Relaxed structures: AlAs0.25Sb0.75/In0.0625Al0.5625Ga0.375Sb on Al0.8125Ga0.1875Sb(001)

Each layer is strained to the substrate's lattice, and an alloy is one quasirandom cell.

Bulk AlAs0.25Sb0.75, strained in its (001) plane (16 Al, 4 As and 12 Sb atoms), relaxed in r2SCAN+rVV10:
32
Lattice="8.7031 0 0 0 8.7031 0 0 0 11.8424" pbc="T T T"
Al 0.099 0.113 0.741
Al 0.008 4.233 0.656
Al 4.342 4.22 0.684
Al 4.245 0.128 0.766
As 2.154 0.068 2.187
Sb 6.541 0.055 2.181
Sb 2.158 4.311 2.203
Sb 6.544 4.294 2.191
Al 6.532 6.533 3.642
Al 2.165 6.648 3.559
Al 2.076 2.081 3.69
Al 6.64 2.166 3.782
Sb 4.337 2.159 5.141
Sb 4.329 6.547 5.146
As 0.026 2.156 5.151
Sb 0.019 6.543 5.157
Al 0.002 0.121 6.6
Al 0.018 4.226 6.576
Al 4.353 0.022 6.689
Al 4.337 4.332 6.662
Sb 2.155 0.055 8.173
Sb 6.55 0.053 8.174
Sb 2.156 4.292 8.171
Sb 6.548 4.295 8.172
Al 2.159 6.525 9.601
Al 6.543 6.539 9.63
Al 2.175 2.173 9.793
Al 6.526 2.156 9.814
As 0.018 2.153 11.126
As 4.331 2.153 11.131
Sb 0.017 6.544 11.147
Sb 4.333 6.543 11.144

Bulk In0.0625Al0.5625Ga0.375Sb, strained in its (001) plane (9 Al, 6 Ga, 1 In and 16 Sb atoms), relaxed in r2SCAN+rVV10:
32
Lattice="8.7031 0 0 0 8.7031 0 0 0 12.3633" pbc="T T T"
Al 8.693 4.363 0.746
Ga 4.358 8.691 0.743
Al 8.692 8.69 0.742
Al 4.362 4.363 0.751
Sb 2.183 8.622 2.241
Sb 2.175 4.437 2.252
Sb 6.528 4.351 2.32
Sb 6.515 8.701 2.306
In 2.179 2.172 3.868
Al 6.521 2.169 3.868
Al 2.182 6.534 3.874
Al 6.523 6.532 3.87
Sb 0.002 6.54 5.417
Sb 4.352 6.527 5.43
Sb 4.427 2.175 5.498
Sb 8.623 2.167 5.488
Ga 4.358 4.365 6.985
Al 8.693 4.368 6.98
Ga 4.36 8.689 6.983
Ga 8.697 8.69 6.982
Sb 2.177 0 8.502
Sb 2.185 4.351 8.511
Sb 6.517 4.36 8.517
Sb 6.528 8.693 8.506
Ga 2.182 2.171 10.039
Al 6.524 2.171 10.04
Ga 2.183 6.531 10.035
Al 6.524 6.531 10.036
Sb 0.009 2.176 11.576
Sb 4.345 2.166 11.587
Sb -0.001 6.526 11.555
Sb 4.355 6.535 11.567

A superlattice of the two layers (39 Al, 6 As, 7 Ga, 2 In and 42 Sb atoms), relaxed in r2SCAN:
96
Lattice="8.7031 0 0 0 8.7031 0 0 0 36.3132" pbc="T T T"
Al 4.36 4.348 0.724
Al 8.694 4.378 0.665
Al 4.249 0.005 0.82
Al 0.095 8.682 0.773
As 2.148 0.015 2.222
Sb 2.149 4.344 2.211
Sb 6.553 4.355 2.238
Sb 6.547 8.695 2.231
Al 2.162 6.633 3.628
Al 2.073 2.08 3.675
Al 6.646 2.166 3.761
Al 6.534 6.531 3.752
Sb 4.339 2.159 5.13
As 0.027 2.154 5.15
Sb 0.029 6.539 5.23
Sb 4.318 6.542 5.214
Al 0.006 0.134 6.629
Al 0.021 4.209 6.607
Al 4.35 0.038 6.713
Al 4.335 4.311 6.689
Sb 2.156 0.063 8.2
Sb 6.55 0.061 8.197
Sb 2.157 4.283 8.198
Sb 6.548 4.289 8.195
Al 2.16 6.525 9.621
Al 6.545 6.539 9.648
Al 2.175 2.173 9.819
Al 6.527 2.158 9.836
As 0.02 2.156 11.143
As 4.33 2.155 11.145
Sb 0.018 6.542 11.169
Sb 4.335 6.541 11.164
Al 0.012 4.227 12.522
Al 4.339 4.212 12.543
Al 0.101 0.121 12.596
Al 4.244 0.135 12.619
As 2.155 0.079 14.04
Sb 6.539 0.075 14.027
Sb 6.54 4.275 14.045
Sb 2.163 4.304 14.071
Al 6.529 6.537 15.444
Al 2.168 6.659 15.397
Al 2.079 2.076 15.571
Al 6.637 2.162 15.665
Sb 4.335 2.148 17.044
As 0.028 2.152 17.036
Sb 0.001 6.549 16.954
Sb 4.346 6.559 16.953
Al 8.686 0.083 18.446
Al 0.011 4.266 18.404
Al 4.343 4.376 18.501
Ga 4.371 8.681 18.541
Sb 6.554 4.341 20.008
Sb 2.149 4.427 19.975
Sb 2.159 8.628 19.973
Sb 6.544 0.01 20.054
In 2.179 2.173 21.602
Al 6.524 2.184 21.596
Al 2.152 6.531 21.588
Al 6.553 6.518 21.575
Sb 4.353 6.522 23.112
Sb 4.43 2.181 23.22
Sb 8.622 2.172 23.217
Sb -0.001 6.534 23.155
Ga 4.356 4.375 24.695
Al 8.693 4.365 24.709
Ga 4.36 8.68 24.685
Ga 8.695 8.692 24.707
Sb 2.187 4.354 26.229
Sb 6.513 4.362 26.23
Sb 2.181 8.701 26.22
Sb 6.522 8.692 26.22
Al 6.521 2.172 27.749
Al 6.523 6.53 27.746
Ga 2.183 2.175 27.759
Ga 2.182 6.528 27.757
Sb 0.002 2.181 29.291
Sb 4.35 2.172 29.3
Sb 4.36 6.531 29.278
Sb 8.695 6.522 29.268
Al 4.375 4.364 30.831
Al 8.677 4.367 30.832
Ga 4.359 8.691 30.805
Al 8.69 8.688 30.808
Sb 2.178 4.443 32.307
Sb 2.185 8.62 32.296
Sb 6.522 4.354 32.433
Sb 6.514 8.7 32.365
In 2.178 2.177 33.91
Al 2.195 6.534 33.926
Al 6.519 2.142 33.952
Al 6.51 6.561 33.961
Sb 8.637 2.147 35.549
Sb 0.02 6.562 35.461
Sb 4.332 6.555 35.528
Sb 4.411 2.149 35.564
